Relaxed structures from a DFT study of Si substituting for Ni at the Σ5 (210)[001] symmetric tilt grain boundary in fluorite NiSi2

They can include metastable forms and reference structures, such as a clean host or a free molecule. Learned potentials proposed many of the starting structures, and made any amorphous part.

A slab (83 Ni and 169 Si atoms), relaxed in r2SCAN with the first 42 atoms held:
252
Lattice="10.7722 0 0 5.3861 12.0437 0 0 0 38.74" pbc="T T F"
Si 4.012 5.509 17.195
Si 6.872 5.541 17.186
Si 9.374 5.605 17.165
Si 12.158 5.59 17.237
Si 12.091 11.531 17.195
Si 6.681 11.626 17.165
Si 9.465 11.612 17.237
Si 14.951 11.562 17.186
Ni 5.518 3.776 17.561
Ni 10.69 3.77 17.592
Ni 7.997 9.792 17.592
Ni 13.597 9.798 17.561
Si 9.658 1.778 18.172
Si 6.965 7.8 18.172
Si 6.601 1.78 18.279
Si 3.908 7.803 18.279
Si 2.777 2.06 18.673
Si 10.856 8.082 18.673
Si 12.164 4.05 19.293
Si 4.039 4.059 19.288
Ni 2.717 5.968 19.281
Si 9.471 10.072 19.293
Si 12.118 10.081 19.288
Ni 10.796 11.989 19.281
Si 9.286 4.133 19.361
Si 6.593 10.155 19.361
Si 6.804 3.947 19.474
Si 14.883 9.969 19.474
Ni 10.624 0.05 19.753
Ni 7.931 6.073 19.753
Si 1.223 1.742 20.458
Si 4.324 1.721 20.476
Ni 6.716 1.801 20.549
Si 9.167 1.834 20.487
Si 12.403 7.743 20.476
Ni 4.023 7.823 20.549
Si 9.302 7.764 20.458
Si 6.474 7.856 20.487
Ni 10.736 3.636 21.116
Ni 8.043 9.658 21.116
Ni 5.267 3.76 21.173
Ni 13.346 9.782 21.173
Si 1.297 1.668 6.508
Si 6.719 7.728 6.462
Si 9.651 1.763 6.57
Si 9.059 8.194 6.793
Ni 8.118 6.033 7.124
Ni 5.48 11.841 7.155
Si 7.077 10.061 7.436
Si 11.96 4.135 7.478
Si 9.478 4.182 7.481
Si 14.643 10.176 7.546
Si 4.26 4.207 7.56
Si 6.704 4.204 7.565
Si 12.147 10.234 7.635
Ni 9.559 10.232 7.701
Ni 2.776 2.446 8.112
Ni 8.08 2.356 8.162
Ni 10.924 8.3 8.186
Ni 5.301 8.373 8.153
Si 4.007 6.474 8.541
Si 12.205 6.458 8.55
Si 4.089 0.47 8.567
Si 6.684 0.53 8.591
Si 9.425 0.514 8.759
Si 1.432 0.606 8.783
Si 6.699 6.595 8.771
Si 9.542 6.57 8.774
Ni 10.782 4.726 9.459
Ni 5.446 4.811 9.526
Ni 8.054 10.843 9.477
Ni 13.45 10.863 9.516
Si 9.485 9.068 9.846
Si 1.402 2.979 9.911
Si 4.074 3.009 9.907
Si 6.761 2.984 9.922
Si 9.409 2.977 9.939
Si 6.717 9.011 9.879
Si 12.163 9.006 9.939
Si 14.796 9.028 9.9
Ni 5.381 1.184 10.487
Ni 8.122 7.24 10.54
Ni 13.499 7.173 10.493
Ni 10.794 1.207 10.556
Si 12.145 5.42 11.135
Si 9.453 11.448 11.147
Si 4.059 5.426 11.171
Si 6.781 5.448 11.195
Si 9.44 5.416 11.152
Si 6.734 11.442 11.167
Si 12.103 11.472 11.178
Si 14.833 11.46 11.179
Ni 5.392 9.63 11.737
Ni 2.716 3.621 11.773
Ni 8.089 3.613 11.773
Ni 10.803 9.642 11.779
Si 1.362 1.831 12.337
Si 4.064 1.807 12.292
Si 6.729 1.807 12.288
Si 9.449 1.827 12.331
Si 4.05 7.819 12.286
Si 6.756 7.85 12.31
Si 12.154 7.824 12.288
Si 9.442 7.865 12.32
Ni 10.797 6.061 12.942
Ni 2.718 0.037 12.953
Ni 8.086 0.047 12.964
Ni 5.4 6.064 12.972
Si 6.734 4.252 13.532
Si 9.457 4.263 13.523
Si 6.756 10.28 13.513
Si 14.813 10.274 13.516
Si 4.057 4.252 13.572
Si 12.135 4.258 13.566
Si 9.446 10.274 13.565
Si 12.135 10.272 13.575
Ni 5.402 2.421 14.075
Ni 10.783 2.451 14.107
Ni 13.489 8.445 14.072
Ni 8.082 8.473 14.098
Si 9.424 0.667 14.743
Si 6.735 6.688 14.744
Si 9.458 6.713 14.742
Si 1.381 0.686 14.753
Si 4.037 0.672 14.777
Si 6.756 0.651 14.753
Si 4.064 6.674 14.752
Si 12.118 6.696 14.769
Ni 8.1 4.907 15.275
Ni 5.399 10.926 15.267
Ni 2.705 4.901 15.363
Ni 10.782 10.921 15.367
Si 4.077 3.055 15.941
Si 6.772 3.056 15.856
Si 9.422 3.097 15.86
Si 4.078 9.076 15.855
Si 6.726 9.12 15.858
Si 12.159 9.078 15.938
Si 12.11 3.089 15.958
Si 9.413 9.11 15.954
Ni 2.689 1.304 16.558
Ni 8.095 1.273 16.567
Ni 5.403 7.295 16.566
Ni 10.768 7.327 16.551
Si 12.158 5.448 21.508
Si 4.002 5.647 21.487
Si 9.465 11.47 21.508
Si 12.081 11.669 21.488
Si 9.384 5.471 21.586
Si 6.691 11.493 21.586
Si 6.713 5.463 21.666
Si 14.792 11.485 21.666
Ni 2.717 1.215 22.197
Ni 10.795 7.236 22.197
Ni 8.158 1.228 22.425
Ni 5.465 7.25 22.425
Si 1.356 3.01 22.843
Si 6.722 3.004 22.783
Si 9.435 9.032 22.843
Si 14.801 9.026 22.783
Si 4.017 3.031 22.877
Si 9.464 3.025 22.934
Si 6.771 9.047 22.934
Si 12.096 9.053 22.877
Ni 8.105 4.831 23.443
Ni 2.674 4.866 23.365
Ni 5.412 10.852 23.443
Ni 10.752 10.888 23.365
Si 1.39 0.594 24.017
Si 4.039 0.618 24.007
Si 9.469 6.616 24.017
Si 12.118 6.64 24.007
Si 6.738 0.589 24.08
Si 9.474 0.59 24.11
Si 4.045 6.611 24.079
Si 6.781 6.612 24.11
Ni 5.388 2.393 24.645
Ni 13.467 8.415 24.644
Ni 10.852 2.387 24.692
Ni 8.159 8.409 24.692
Si 4.05 4.211 25.196
Si 6.741 4.179 25.233
Si 9.462 4.189 25.242
Si 12.162 4.217 25.222
Si 6.769 10.211 25.242
Si 9.469 10.239 25.222
Si 12.129 10.233 25.196
Si 14.82 10.201 25.233
Ni 10.805 6.002 25.791
Ni 8.111 12.024 25.791
Ni 5.394 5.976 25.87
Ni 13.474 11.998 25.871
Si 4.074 1.766 26.447
Si 12.153 7.788 26.447
Si 1.396 1.755 26.469
Si 6.738 1.774 26.459
Si 9.446 1.754 26.453
Si 4.045 7.796 26.459
Si 6.752 7.776 26.453
Si 9.475 7.777 26.469
Ni 8.098 3.548 27.011
Ni 2.748 3.574 27.005
Ni 5.405 9.57 27.011
Ni 10.827 9.596 27.005
Si 9.426 5.378 27.588
Si 12.164 5.383 27.582
Si 6.733 11.4 27.589
Si 9.471 11.405 27.582
Si 6.75 5.337 27.679
Si 4.071 5.36 27.68
Si 12.15 11.382 27.68
Si 14.829 11.358 27.679
Ni 10.786 1.117 28.193
Ni 5.411 1.156 28.222
Ni 8.093 7.139 28.192
Ni 13.49 7.178 28.222
Si 1.339 2.933 28.804
Si 9.418 8.955 28.804
Si 4.053 2.94 28.891
Si 9.453 2.91 28.855
Si 6.76 8.931 28.855
Si 12.132 8.962 28.891
Si 6.773 2.964 28.962
Si 4.079 8.986 28.962
Ni 10.79 4.748 29.223
Ni 8.097 10.77 29.223
Ni 5.404 4.739 29.413
Ni 13.483 10.761 29.413
Si 3.987 0.486 29.998
Si 6.827 0.526 30.023
Si 4.134 6.548 30.023
Si 12.066 6.508 29.997
Si 9.5 0.487 30.107
Si 6.807 6.509 30.106
Si 1.24 0.379 30.213
Si 9.319 6.401 30.213
Ni 2.583 2.249 30.551
Ni 8.195 2.32 30.629
Ni 5.502 8.342 30.629
Ni 10.662 8.271 30.551
Si 9.599 4.096 31.181
Si 12.045 4.111 31.163
Si 6.906 10.118 31.181
Si 9.352 10.132 31.163
Si 4.05 4.036 31.256
Si 12.129 10.058 31.256
Ni 2.703 5.899 31.628
Ni 10.782 11.921 31.629
Si 6.531 1.867 32.077
Si 3.837 7.889 32.077
Si 4.158 1.771 32.239
Si 12.237 7.792 32.239

A slab (83 Ni and 169 Si atoms), relaxed in r2SCAN with the first 42 atoms held:
252
Lattice="10.7722 0 0 5.3861 12.0437 0 0 0 38.74" pbc="T T F"
Si 4.012 5.509 17.195
Si 6.872 5.541 17.186
Si 9.374 5.605 17.165
Si 12.158 5.59 17.237
Si 12.091 11.531 17.195
Si 6.681 11.626 17.165
Si 9.465 11.612 17.237
Si 14.951 11.562 17.186
Ni 5.518 3.776 17.561
Ni 10.69 3.77 17.592
Ni 7.997 9.792 17.592
Ni 13.597 9.798 17.561
Si 9.658 1.778 18.172
Si 6.965 7.8 18.172
Si 6.601 1.78 18.279
Si 3.908 7.803 18.279
Si 2.777 2.06 18.673
Si 10.856 8.082 18.673
Si 12.164 4.05 19.293
Si 4.039 4.059 19.288
Ni 2.717 5.968 19.281
Si 9.471 10.072 19.293
Si 12.118 10.081 19.288
Ni 10.796 11.989 19.281
Si 9.286 4.133 19.361
Si 6.593 10.155 19.361
Si 6.804 3.947 19.474
Si 14.883 9.969 19.474
Ni 10.624 0.05 19.753
Ni 7.931 6.073 19.753
Si 1.223 1.742 20.458
Si 4.324 1.721 20.476
Ni 6.716 1.801 20.549
Si 9.167 1.834 20.487
Si 12.403 7.743 20.476
Ni 4.023 7.823 20.549
Si 9.302 7.764 20.458
Si 6.474 7.856 20.487
Ni 10.736 3.636 21.116
Ni 8.043 9.658 21.116
Ni 5.267 3.76 21.173
Ni 13.346 9.782 21.173
Si 9.372 1.723 6.434
Si 7.269 8.034 6.678
Si 11.74 2.179 6.763
Si 8.252 5.744 6.885
Ni 10.756 0.065 7.12
Si 9.906 3.92 7.416
Si 8.972 9.644 7.407
Ni 10.642 11.128 7.352
Si 6.512 4.13 7.535
Si 4.024 4.276 7.634
Si 12.497 10.011 7.553
Si 14.834 10.226 7.567
Si 6.638 10.295 7.553
Ni 12.248 4.248 7.682
Ni 2.813 2.33 8.197
Ni 7.986 2.396 8.155
Ni 5.416 8.392 8.169
Ni 10.902 8.437 8.198
Si 6.691 0.443 8.563
Si 4.063 0.485 8.626
Si 12.185 6.498 8.568
Si 3.993 6.594 8.584
Si 1.452 0.574 8.761
Si 9.339 0.6 8.764
Si 6.764 6.599 8.769
Si 9.499 6.653 8.753
Ni 8.056 10.747 9.434
Ni 10.736 4.809 9.468
Ni 5.402 4.864 9.492
Ni 13.552 10.82 9.507
Si 4.098 2.998 9.918
Si 6.721 3.016 9.915
Si 9.402 2.989 9.899
Si 1.389 3.052 9.858
Si 4.087 8.991 9.938
Si 9.459 9 9.92
Si 6.706 8.998 9.979
Si 12.171 9.027 9.95
Ni 5.419 1.18 10.5
Ni 10.806 1.208 10.531
Ni 13.475 7.2 10.509
Ni 8.101 7.225 10.581
Si 12.137 5.432 11.136
Si 9.448 11.447 11.104
Si 12.135 11.452 11.136
Si 6.752 5.439 11.191
Si 9.43 5.426 11.16
Si 4.045 5.455 11.173
Si 6.734 11.428 11.154
Si 14.862 11.462 11.198
Ni 8.085 3.611 11.748
Ni 2.73 3.628 11.758
Ni 5.388 9.626 11.8
Ni 10.792 9.655 11.775
Si 1.367 1.844 12.307
Si 4.075 1.809 12.288
Si 6.736 1.804 12.291
Si 9.446 1.824 12.307
Si 4.035 7.817 12.312
Si 12.143 7.832 12.297
Si 9.447 7.858 12.342
Si 6.75 7.84 12.35
Ni 2.718 0.039 12.926
Ni 8.085 0.04 12.958
Ni 5.394 6.057 12.979
Ni 10.8 6.061 12.952
Si 6.735 4.245 13.527
Si 9.452 4.263 13.513
Si 6.767 10.286 13.529
Si 14.804 10.275 13.539
Si 4.05 4.246 13.573
Si 12.144 4.257 13.556
Si 9.441 10.283 13.565
Si 12.13 10.279 13.573
Ni 5.405 2.423 14.078
Ni 10.781 2.452 14.086
Ni 13.472 8.445 14.085
Ni 8.094 8.471 14.11
Si 6.755 0.65 14.748
Si 1.381 0.691 14.737
Si 9.426 0.668 14.736
Si 6.733 6.686 14.749
Si 4.035 0.673 14.764
Si 4.058 6.671 14.758
Si 9.463 6.707 14.755
Si 12.114 6.691 14.783
Ni 8.097 4.902 15.271
Ni 5.404 10.932 15.276
Ni 2.701 4.896 15.368
Ni 10.781 10.924 15.367
Si 4.078 3.055 15.94
Si 6.771 3.054 15.857
Si 9.425 3.097 15.853
Si 4.077 9.079 15.858
Si 6.729 9.121 15.861
Si 12.152 9.078 15.945
Si 12.106 3.086 15.952
Si 9.418 9.111 15.959
Ni 2.688 1.303 16.55
Ni 8.098 1.273 16.561
Ni 5.401 7.297 16.566
Ni 10.766 7.326 16.56
Si 12.157 5.449 21.508
Si 4.002 5.647 21.487
Si 9.464 11.47 21.507
Si 12.081 11.669 21.487
Si 9.384 5.472 21.585
Si 6.691 11.493 21.585
Si 6.712 5.464 21.666
Si 14.791 11.485 21.666
Ni 2.716 1.215 22.196
Ni 10.795 7.237 22.196
Ni 8.158 1.228 22.424
Ni 5.464 7.25 22.425
Si 1.356 3.011 22.842
Si 6.722 3.004 22.782
Si 9.435 9.033 22.842
Si 14.801 9.027 22.782
Si 4.016 3.032 22.877
Si 9.463 3.026 22.933
Si 6.771 9.048 22.933
Si 12.095 9.054 22.876
Ni 8.104 4.831 23.442
Ni 2.673 4.867 23.364
Ni 5.412 10.853 23.442
Ni 10.752 10.889 23.364
Si 1.389 0.596 24.016
Si 4.038 0.619 24.006
Si 9.468 6.617 24.016
Si 12.117 6.641 24.006
Si 6.737 0.591 24.078
Si 9.473 0.591 24.109
Si 4.044 6.612 24.079
Si 6.78 6.613 24.11
Ni 5.387 2.394 24.643
Ni 13.466 8.416 24.643
Ni 10.851 2.388 24.69
Ni 8.158 8.41 24.69
Si 4.049 4.213 25.195
Si 6.74 4.18 25.232
Si 9.461 4.191 25.241
Si 12.161 4.218 25.221
Si 6.768 10.213 25.241
Si 9.468 10.24 25.22
Si 12.128 10.234 25.195
Si 14.819 10.202 25.232
Ni 10.803 6.003 25.79
Ni 8.11 12.026 25.789
Ni 5.393 5.978 25.869
Ni 13.472 12 25.869
Si 4.073 1.768 26.445
Si 12.152 7.79 26.445
Si 1.395 1.757 26.468
Si 6.737 1.776 26.458
Si 9.444 1.755 26.451
Si 4.044 7.798 26.458
Si 6.751 7.777 26.452
Si 9.474 7.778 26.468
Ni 8.096 3.55 27.009
Ni 2.747 3.576 27.003
Ni 5.403 9.572 27.009
Ni 10.826 9.598 27.003
Si 9.424 5.38 27.587
Si 12.163 5.385 27.581
Si 6.731 11.402 27.587
Si 9.47 11.407 27.581
Si 6.749 5.338 27.678
Si 4.069 5.362 27.678
Si 12.148 11.384 27.678
Si 14.828 11.36 27.677
Ni 10.785 1.119 28.19
Ni 5.409 1.158 28.22
Ni 8.092 7.141 28.191
Ni 13.488 7.18 28.22
Si 1.337 2.935 28.802
Si 9.416 8.957 28.802
Si 4.051 2.943 28.889
Si 9.452 2.912 28.852
Si 6.758 8.934 28.852
Si 12.13 8.964 28.889
Si 6.771 2.966 28.96
Si 4.078 8.988 28.96
Ni 10.788 4.75 29.221
Ni 8.095 10.772 29.221
Ni 5.402 4.741 29.411
Ni 13.481 10.763 29.411
Si 3.985 0.489 29.995
Si 6.826 0.528 30.021
Si 12.064 6.511 29.995
Si 4.133 6.55 30.021
Si 9.499 0.49 30.104
Si 6.806 6.511 30.105
Si 1.239 0.381 30.211
Si 9.318 6.403 30.211
Ni 2.582 2.252 30.549
Ni 10.661 8.274 30.549
Ni 8.193 2.322 30.626
Ni 5.5 8.344 30.626
Si 9.597 4.099 31.179
Si 12.043 4.113 31.161
Si 6.904 10.121 31.179
Si 9.35 10.135 31.16
Si 4.048 4.039 31.253
Si 12.127 10.06 31.253
Ni 2.701 5.902 31.626
Ni 10.78 11.924 31.626
Si 6.529 1.871 32.074
Si 3.836 7.892 32.074
Si 4.156 1.773 32.237
Si 12.235 7.795 32.237

A slab (84 Ni and 168 Si atoms), relaxed in r2SCAN with the first 42 atoms held:
252
Lattice="10.7722 0 0 5.3861 12.0437 0 0 0 38.74" pbc="T T F"
Si 4.012 5.509 17.195
Si 6.872 5.541 17.186
Si 9.374 5.605 17.165
Si 12.158 5.59 17.237
Si 12.091 11.531 17.195
Si 6.681 11.626 17.165
Si 9.465 11.612 17.237
Si 14.951 11.562 17.186
Ni 5.518 3.776 17.561
Ni 10.69 3.77 17.592
Ni 7.997 9.792 17.592
Ni 13.597 9.798 17.561
Si 9.658 1.778 18.172
Si 6.965 7.8 18.172
Si 6.601 1.78 18.279
Si 3.908 7.803 18.279
Si 2.777 2.06 18.673
Si 10.856 8.082 18.673
Si 12.164 4.05 19.293
Si 4.039 4.059 19.288
Ni 2.717 5.968 19.281
Si 9.471 10.072 19.293
Si 12.118 10.081 19.288
Ni 10.796 11.989 19.281
Si 9.286 4.133 19.361
Si 6.593 10.155 19.361
Si 6.804 3.947 19.474
Si 14.883 9.969 19.474
Ni 10.624 0.05 19.753
Ni 7.931 6.073 19.753
Si 1.223 1.742 20.458
Si 4.324 1.721 20.476
Ni 6.716 1.801 20.549
Si 9.167 1.834 20.487
Si 12.403 7.743 20.476
Ni 4.023 7.823 20.549
Si 9.302 7.764 20.458
Si 6.474 7.856 20.487
Ni 10.736 3.636 21.116
Ni 8.043 9.658 21.116
Ni 5.267 3.76 21.173
Ni 13.346 9.782 21.173
Si 9.446 1.708 6.461
Si 6.964 7.643 6.562
Si 0.994 2.176 6.791
Ni 8.102 5.764 7.148
Ni 5.433 12.037 7.135
Ni 10.827 11.401 7.191
Si 9.806 4.09 7.427
Si 6.514 4.167 7.533
Si 12.515 10.057 7.544
Si 6.763 10.159 7.493
Si 9.159 10.041 7.567
Si 14.878 10.187 7.574
Si 4.033 4.231 7.652
Ni 12.239 4.229 7.699
Ni 8.031 2.421 8.129
Ni 2.819 2.308 8.22
Ni 5.438 8.351 8.188
Ni 10.87 8.49 8.163
Si 12.144 6.51 8.535
Si 4.077 0.449 8.608
Si 6.775 0.504 8.589
Si 4.016 6.556 8.604
Si 9.488 6.667 8.657
Si 1.468 0.546 8.774
Si 9.387 0.594 8.758
Si 6.752 6.525 8.783
Ni 5.376 4.829 9.531
Ni 10.756 4.846 9.492
Ni 8.056 10.762 9.5
Ni 13.564 10.833 9.51
Si 6.724 2.997 9.88
Si 9.423 3.021 9.873
Si 1.386 3.065 9.86
Si 4.102 9 9.941
Si 9.464 8.991 9.914
Si 12.166 9.042 9.922
Si 4.087 2.986 9.953
Si 6.715 8.992 9.983
Ni 5.429 1.157 10.489
Ni 10.804 1.229 10.532
Ni 13.469 7.213 10.484
Ni 8.11 7.224 10.574
Si 12.15 5.439 11.148
Si 9.46 11.447 11.137
Si 12.141 11.44 11.145
Si 4.02 5.449 11.183
Si 6.761 5.441 11.185
Si 9.429 5.432 11.153
Si 6.728 11.451 11.177
Si 14.873 11.47 11.198
Ni 8.083 3.609 11.731
Ni 2.719 3.623 11.787
Ni 5.396 9.639 11.809
Ni 10.797 9.648 11.777
Si 1.361 1.844 12.318
Si 4.08 1.805 12.287
Si 6.744 1.802 12.286
Si 9.442 1.832 12.306
Si 4.034 7.83 12.298
Si 6.76 7.849 12.343
Si 12.144 7.83 12.289
Si 9.449 7.854 12.344
Ni 2.722 0.046 12.947
Ni 8.09 0.037 12.96
Ni 5.391 6.071 12.966
Ni 10.802 6.059 12.956
Si 6.734 4.252 13.512
Si 9.451 4.261 13.505
Si 6.772 10.29 13.539
Si 14.807 10.275 13.543
Si 4.055 4.252 13.578
Si 12.136 4.253 13.567
Si 9.443 10.282 13.567
Si 12.134 10.275 13.573
Ni 5.411 2.426 14.074
Ni 10.771 2.448 14.096
Ni 13.475 8.441 14.081
Ni 8.096 8.474 14.115
Si 1.379 0.694 14.745
Si 6.757 0.652 14.746
Si 9.425 0.665 14.74
Si 6.733 6.69 14.742
Si 4.04 0.678 14.773
Si 4.06 6.67 14.755
Si 9.463 6.708 14.753
Si 12.116 6.692 14.783
Ni 8.094 4.904 15.264
Ni 5.405 10.932 15.282
Ni 2.703 4.896 15.37
Ni 10.784 10.925 15.365
Si 4.081 3.055 15.939
Si 6.773 3.056 15.855
Si 9.419 3.099 15.856
Si 4.077 9.077 15.856
Si 6.729 9.12 15.863
Si 12.153 9.077 15.942
Si 12.103 3.086 15.953
Si 9.419 9.113 15.962
Ni 2.689 1.305 16.553
Ni 8.097 1.272 16.563
Ni 5.402 7.296 16.565
Ni 10.767 7.326 16.56
Si 12.157 5.449 21.507
Si 4.002 5.648 21.487
Si 9.464 11.47 21.507
Si 12.081 11.669 21.487
Si 9.384 5.472 21.585
Si 6.691 11.493 21.585
Si 6.712 5.464 21.666
Si 14.791 11.485 21.666
Ni 2.716 1.215 22.196
Ni 10.795 7.237 22.196
Ni 8.157 1.229 22.424
Ni 5.464 7.251 22.425
Si 1.356 3.011 22.842
Si 6.722 3.005 22.782
Si 9.435 9.033 22.842
Si 14.801 9.027 22.783
Si 4.016 3.033 22.877
Si 9.463 3.027 22.933
Si 6.77 9.048 22.934
Si 12.095 9.055 22.877
Ni 8.104 4.832 23.442
Ni 2.672 4.867 23.364
Ni 5.412 10.854 23.442
Ni 10.752 10.889 23.364
Si 1.389 0.596 24.016
Si 4.038 0.62 24.007
Si 9.468 6.618 24.016
Si 12.117 6.642 24.006
Si 6.736 0.591 24.078
Si 9.473 0.592 24.109
Si 4.043 6.613 24.079
Si 6.78 6.613 24.11
Ni 5.387 2.395 24.643
Ni 13.466 8.416 24.643
Ni 10.851 2.389 24.691
Ni 8.158 8.411 24.691
Si 4.048 4.213 25.195
Si 6.739 4.181 25.232
Si 9.46 4.192 25.241
Si 12.161 4.219 25.221
Si 6.768 10.213 25.241
Si 9.467 10.241 25.221
Si 12.128 10.235 25.195
Si 14.818 10.203 25.232
Ni 10.803 6.004 25.79
Ni 8.11 12.026 25.79
Ni 5.393 5.979 25.869
Ni 13.472 12.001 25.869
Si 4.072 1.77 26.445
Si 12.151 7.791 26.446
Si 1.395 1.758 26.468
Si 6.737 1.777 26.458
Si 9.444 1.756 26.452
Si 4.044 7.799 26.458
Si 6.751 7.778 26.452
Si 9.474 7.779 26.468
Ni 2.746 3.577 27.004
Ni 8.096 3.551 27.009
Ni 5.403 9.573 27.009
Ni 10.825 9.599 27.004
Si 9.424 5.381 27.587
Si 12.162 5.386 27.581
Si 6.731 11.403 27.587
Si 9.469 11.408 27.581
Si 6.748 5.34 27.678
Si 4.069 5.363 27.678
Si 12.148 11.385 27.678
Si 14.828 11.361 27.677
Ni 10.785 1.121 28.191
Ni 5.409 1.159 28.22
Ni 8.091 7.142 28.191
Ni 13.488 7.181 28.22
Si 1.337 2.937 28.802
Si 9.416 8.958 28.802
Si 4.051 2.944 28.889
Si 9.451 2.913 28.853
Si 6.758 8.935 28.853
Si 12.13 8.966 28.889
Si 6.77 2.967 28.96
Si 4.077 8.989 28.96
Ni 10.788 4.752 29.221
Ni 8.094 10.774 29.221
Ni 5.402 4.743 29.411
Ni 13.481 10.764 29.411
Si 3.985 0.49 29.996
Si 6.825 0.53 30.021
Si 12.064 6.512 29.996
Si 4.132 6.551 30.021
Si 9.498 0.491 30.105
Si 6.805 6.513 30.105
Si 1.238 0.383 30.212
Si 9.317 6.404 30.212
Ni 2.581 2.253 30.549
Ni 10.66 8.275 30.549
Ni 8.193 2.323 30.627
Ni 5.5 8.345 30.627
Si 9.596 4.1 31.179
Si 12.043 4.115 31.161
Si 6.903 10.122 31.179
Si 9.35 10.136 31.161
Si 4.048 4.04 31.254
Si 12.127 10.062 31.254
Ni 2.7 5.903 31.626
Ni 10.779 11.925 31.626
Si 6.528 1.872 32.075
Si 3.835 7.893 32.075
Si 4.156 1.775 32.237
Si 12.235 7.797 32.237
